Relaxed crystal structures

Cu3Mo2O8(OH)2 (P-1), relaxed in r2SCAN:
{"group": "P-1", "cell": {"a": 5.383, "b": 5.592, "c": 7.549, "alpha": 103.63, "beta": 106.28, "gamma": 97.43}, "sites": [["Cu", "1a", 0, 0, 0], ["Cu", "2i", 0.2215, 0.585, 0.1926], ["Mo", "2i", 0.3206, 0.7787, 0.6926], ["O", "2i", 0.037, 0.7926, 0.771], ["O", "2i", 0.1073, 0.3199, 0.9405], ["O", "2i", 0.2255, 0.761, 0.4462], ["O", "2i", 0.4341, 0.9521, 0.172], ["O", "2i", 0.4417, 0.5064, 0.7305], ["H", "2i", 0.2314, 0.3185, 0.8681]]}

CuHAsO4 (Pc), relaxed in r2SCAN:
{"group": "Pc", "cell": {"a": 4.333, "b": 7.385, "c": 5.17, "beta": 96.54}, "sites": [["Cu", "2a", 0.5, 0.1181, 0.25], ["As", "2a", 0.0483, 0.2231, 0.6692], ["O", "2a", 0.2179, 0.2867, 0.4043], ["O", "2a", 0.8716, 0.4093, 0.784], ["O", "2a", 0.2926, 0.1272, 0.9021], ["O", "2a", 0.7581, 0.0745, 0.5726], ["H", "2a", 0.014, 0.4852, 0.3015]]}

(H3O)ZnAsO4 (P1), relaxed in r2SCAN:
{"group": "P1", "cell": {"a": 5.39, "b": 5.097, "c": 5.147, "alpha": 67.31, "beta": 62.81, "gamma": 95.4}, "sites": [["As", "1a", 0, 0, 0], ["Zn", "1a", 0.7404, 0.2774, 0.5225], ["O", "1a", 0.0062, 0.0872, 0.2848], ["O", "1a", 0.7608, 0.6483, 0.1961], ["O", "1a", 0.3438, 0.9941, 0.7594], ["O", "1a", 0.9109, 0.2631, 0.7793], ["O", "1a", 0.4651, 0.5248, -0.0448], ["H", "1a", 0.2804, 0.3286, 0.116], ["H", "1a", 0.5841, 0.561, 0.0513], ["H", "1a", 0.3989, 0.7112, 0.8801]]}

(H3O)BeAsO4 (P1), relaxed in r2SCAN:
{"group": "P1", "cell": {"a": 5.11, "b": 5.071, "c": 4.969, "alpha": 62.64, "beta": 62.04, "gamma": 92.98}, "sites": [["As", "1a", 0, 0, 0], ["Be", "1a", 0.7529, 0.2575, 0.5077], ["O", "1a", 0.9743, 0.101, 0.2894], ["O", "1a", 0.7914, 0.6151, 0.2217], ["O", "1a", 0.382, 0.0392, 0.7334], ["O", "1a", 0.8772, 0.235, 0.7558], ["O", "1a", 0.4789, 0.5317, 0.9697], ["H", "1a", 0.287, 0.3349, 0.1275], ["H", "1a", 0.596, 0.5461, 0.082], ["H", "1a", 0.4206, 0.7324, 0.88]]}

H5As3O10 (P1), relaxed in r2SCAN:
{"group": "P1", "cell": {"a": 4.786, "b": 4.762, "c": 11.85, "alpha": 107.16, "beta": 79.25, "gamma": 120.11}, "sites": [["As", "1a", 0, 0, 0], ["As", "1a", 0.3148, 0.7662, 0.1478], ["As", "1a", 0.6863, 0.2336, 0.8523], ["O", "1a", 0.2891, 0.3783, 0.096], ["O", "1a", 0.673, 0.0497, 0.0948], ["O", "1a", 0.0033, 0.7635, 0.0949], ["O", "1a", 0.7122, 0.6214, 0.9047], ["O", "1a", 0.3259, 0.9492, 0.9036], ["O", "1a", 0.9988, 0.2406, 0.9063], ["O", "1a", 0.2921, 0.8624, 0.2924], ["O", "1a", 0.7088, 0.1368, 0.7077], ["O", "1a", 0.1614, 0.3734, 0.3982], ["O", "1a", 0.2762, 0.5087, 0.6009], ["H", "1a", 0.2282, 0.4603, 0.4993], ["H", "1a", 0.2265, 0.5514, 0.3568], ["H", "1a", 1.2256, 1.2024, 0.3525], ["H", "1a", 0.4175, 0.7414, 0.6426], ["H", "1a", 0.0726, 0.3985, 0.6469]]}

HAsO3 (P1), relaxed in r2SCAN:
{"group": "P1", "cell": {"a": 4.756, "b": 4.788, "c": 9.461, "alpha": 100.6, "beta": 75.24, "gamma": 119.73}, "sites": [["As", "1a", 0, 0, 0], ["As", "1a", 0.254, 0.6919, 0.1828], ["As", "1a", 0.7446, 0.3073, 0.8176], ["O", "1a", 0.2505, 0.3322, 0.1177], ["O", "1a", 0.6331, 1.0009, 0.1187], ["O", "1a", 0.962, 0.7182, 0.1195], ["O", "1a", 0.7517, 0.6682, 0.8817], ["O", "1a", 0.3671, -0.0028, 0.8837], ["O", "1a", 0.035, 0.2828, 0.8836], ["O", "1a", 0.1759, 0.7181, 0.3624], ["O", "1a", 0.8216, 0.2862, 0.6385], ["O", "1a", 0.6287, 0.7656, 0.5018], ["H", "1a", 0.7151, 0.0003, 0.5648], ["H", "1a", 0.819, 0.7358, 0.4427], ["H", "1a", 0.4676, 0.7362, 0.4433]]}

MnAsO4·H2O (C2/c), relaxed in r2SCAN:
{"group": "C2/c", "cell": {"a": 6.989, "b": 7.895, "c": 8.136, "beta": 121.3}, "sites": [["Mn", "4b", 0, 0.5, 0], ["As", "4e", 0, 0.1808, 0.25], ["O", "8f", 0.2017, 0.0591, 0.4226], ["O", "8f", 0.1187, 0.3002, 0.1534], ["O", "4e", 0, 0.6434, 0.25], ["H", "8f", 0.1325, 0.7178, 0.2997]]}

H3AsO4 (P21), relaxed in r2SCAN:
{"group": "P2_1", "cell": {"a": 6.443, "b": 4.425, "c": 6.015, "beta": 100.99}, "sites": [["As", "2a", 0.8512, 0, 0.0666], ["O", "2a", 0.0711, 0.2473, 0.1257], ["O", "2a", 0.8237, 0.8583, 0.3077], ["O", "2a", 0.6465, 0.1901, 0.9176], ["O", "2a", 0.6519, 0.3128, 0.519], ["H", "2a", 0.6569, 0.247, 0.7473], ["H", "2a", 0.7165, 0.4981, 0.4792], ["H", "2a", 0.7161, 0.1453, 0.4483]]}

HAsO3 (P1), relaxed in r2SCAN:
{"group": "P1", "cell": {"a": 4.753, "b": 4.794, "c": 9.155, "alpha": 94.34, "beta": 89.76, "gamma": 119.79}, "sites": [["As", "1a", 0, 0, 0], ["As", "1a", 0.3485, 0.6982, 0.183], ["As", "1a", 0.6501, 0.3005, 0.8176], ["O", "1a", 0.3117, 0.3366, 0.1177], ["O", "1a", 0.695, 0.0055, 0.1192], ["O", "1a", 0.0243, 0.7229, 0.1197], ["O", "1a", 0.6897, 0.6636, 0.8827], ["O", "1a", 0.307, 0.9926, 0.8833], ["O", "1a", 0.9743, 0.2777, 0.8833], ["O", "1a", 0.3641, 0.7325, 0.3627], ["O", "1a", 0.6289, 0.2624, 0.6384], ["O", "1a", 0.8654, 0.7377, 0.5019], ["H", "1a", 0.7597, 0.5251, 0.5647], ["H", "1a", 0.0458, 0.7467, 0.4427], ["H", "1a", 0.6936, 0.7461, 0.4433]]}

H5As3O10 (P1), relaxed in r2SCAN:
{"group": "P1", "cell": {"a": 4.847, "b": 4.826, "c": 10.39, "alpha": 97.01, "beta": 89.74, "gamma": 120}, "sites": [["As", "1a", 0, 0, 0], ["As", "1a", 0.3602, 0.7238, 0.1604], ["As", "1a", 0.64, 0.2762, 0.8397], ["O", "1a", 0.3106, 0.3518, 0.1039], ["O", "1a", 0.7014, 1.016, 0.103], ["O", "1a", 0.0372, 0.741, 0.1048], ["O", "1a", 0.6896, 0.6482, 0.8959], ["O", "1a", 0.2982, -0.0163, 0.8965], ["O", "1a", 0.963, 0.2589, 0.895], ["O", "1a", 0.3965, 0.7843, 0.3189], ["O", "1a", 0.6076, 0.2179, 0.681], ["O", "1a", 0.1105, 0.8368, 0.5296], ["O", "1a", 0.9115, 0.1734, 0.469], ["H", "1a", 0.015, 0.9961, 0.5011], ["H", "1a", 0.1896, 0.7715, 0.4501], ["H", "1a", 0.2975, -0.0269, 0.5949], ["H", "1a", 0.8311, 0.2386, 0.5471], ["H", "1a", 0.7259, 1.0402, 0.4049]]}

CsH2AsO4 (P21), relaxed in r2SCAN:
{"group": "P2_1", "cell": {"a": 7.989, "b": 6.438, "c": 5.118, "beta": 107.24}, "sites": [["Cs", "2a", 0.2584, 0.25, 0.0094], ["As", "2a", 0.2449, 0.7632, 0.5223], ["O", "2a", 0.4162, 0.7477, 0.381], ["O", "2a", 0.3352, 0.7574, 0.8566], ["O", "2a", 0.1317, 0.535, 0.4046], ["O", "2a", 0.1186, 0.9673, 0.3966], ["H", "2a", 0.0298, 0.511, 0.485], ["H", "2a", 0.373, 0.7537, 0.177]]}

H3AsO4 (P21), relaxed in r2SCAN:
{"group": "P2_1", "cell": {"a": 7.053, "b": 4.558, "c": 6.739, "beta": 111.15}, "sites": [["As", "2a", 0.1622, 0, 0.0663], ["O", "2a", 0.9876, 0.2398, 0.1135], ["O", "2a", 0.2775, 0.8451, 0.302], ["O", "2a", 0.2999, 0.1713, -0.0458], ["O", "2a", 0.3503, 0.2067, 0.6134], ["H", "2a", 0.3165, 0.1661, 0.7496], ["H", "2a", 0.501, 0.2529, 0.6547], ["H", "2a", 0.3095, 0.0502, 0.4996]]}
